Relaxed structures: P63/mmc K3As(0001) on Pn-3m Cu2O(111)

1 cell of K3As(0001) on 1 of Cu2O(111), with [1-210] along [10-1]; the film is strained by +4.2% and +4.2% in the plane and −1.6% along its normal. The learned potential PET-MAD placed the film on the substrate, for up to three pairs of terminations. DFT then relaxed up to 6 Å on each side of the interface, with the rest of the substrate held and the rest of the film rigid, and the same atoms of each slab alone.

The interface (5 As, 36 Cu, 15 K and 18 O atoms), relaxed in r2SCAN+rVV10:
74
Lattice="5.996 0 0 -2.998 5.1927 0 0 0 60.48" pbc="T T F"
O 2.999 1.243 7.865
Cu 1.519 0.443 8.52
Cu 4.487 0.474 8.536
Cu 2.973 2.923 8.531
Cu 0.066 2.376 8.749
O 2.997 4.707 9.022
O -0.016 3.453 10.311
Cu 3.002 4.97 10.861
Cu -0.008 5.177 10.889
Cu -1.496 2.603 10.976
Cu 1.473 2.617 10.983
O 2.985 1.713 11.497
O 0 0 12.695
Cu 0 1.731 13.307
Cu 2.998 1.731 13.307
Cu -1.499 4.327 13.307
Cu 1.499 4.327 13.307
O 0 3.462 13.919
O 2.998 1.731 15.143
Cu 1.499 0.865 15.755
Cu 4.497 0.865 15.755
Cu 0 3.462 15.755
Cu 2.998 3.462 15.755
O 0 0 16.367
O 0 3.462 17.591
Cu 0 0 18.203
Cu 2.998 0 18.203
Cu -1.499 2.596 18.203
Cu 1.499 2.596 18.203
O 2.998 1.731 18.815
O 0 0 20.039
Cu 0 1.731 20.651
Cu 2.998 1.731 20.651
Cu -1.499 4.327 20.651
Cu 1.499 4.327 20.651
O 0 3.462 21.263
O 2.998 1.731 22.486
Cu 1.499 0.865 23.098
Cu 4.497 0.865 23.098
Cu 0 3.462 23.098
Cu 2.998 3.462 23.098
O 0 0.002 23.677
O 0.002 3.49 24.915
Cu 1.592 2.608 25.47
Cu 4.411 2.607 25.475
Cu 2.999 5.078 25.503
Cu 3 0.043 25.615
O 3 1.743 26.373
Cu 0.01 1.793 27.19
O 2.998 5.089 27.339
Cu -1.458 4.122 27.675
Cu 1.459 4.119 27.67
O 0.001 3.261 28.332
Cu 2.992 1.998 28.431
K -0.019 0.844 29.761
K 0.019 4.016 30.69
As 2.995 2.192 30.828
K 0.097 0.059 32.679
K 3.075 1.881 34.16
As 0.079 0.152 35.861
K 0.078 3.613 35.86
K 3.076 1.882 37.561
K 0.078 0.15 39.164
As 3.076 1.883 40.865
K 0.077 3.613 40.864
K 0.078 0.15 42.565
K 3.075 1.881 44.169
As 0.079 0.152 45.869
K 0.078 3.613 45.869
K 3.076 1.882 47.569
K 0.079 0.152 49.169
K 0.081 3.627 50.895
As 3.077 1.876 50.95
K 0.079 0.169 52.656

The strained slab of P63/mmc K3As(0001) alone (5 As and 15 K atoms), relaxed in r2SCAN+rVV10:
20
Lattice="5.996 0 0 -2.998 5.1927 0 0 0 38.4" pbc="T T F"
K 0.09 0.215 7.414
As 3.082 1.918 9.121
K 0.089 3.652 9.17
K 0.088 0.169 10.894
K 3.082 1.899 12.49
As 0.085 0.17 14.191
K 0.084 3.63 14.191
K 3.083 1.899 15.891
K 0.085 0.168 17.494
As 3.083 1.9 19.195
K 0.083 3.63 19.194
K 0.085 0.168 20.895
K 3.082 1.899 22.499
As 0.085 0.17 24.199
K 0.084 3.63 24.199
K 3.083 1.899 25.899
K 0.086 0.17 27.5
K 0.087 3.644 29.225
As 3.084 1.893 29.281
K 0.085 0.186 30.986
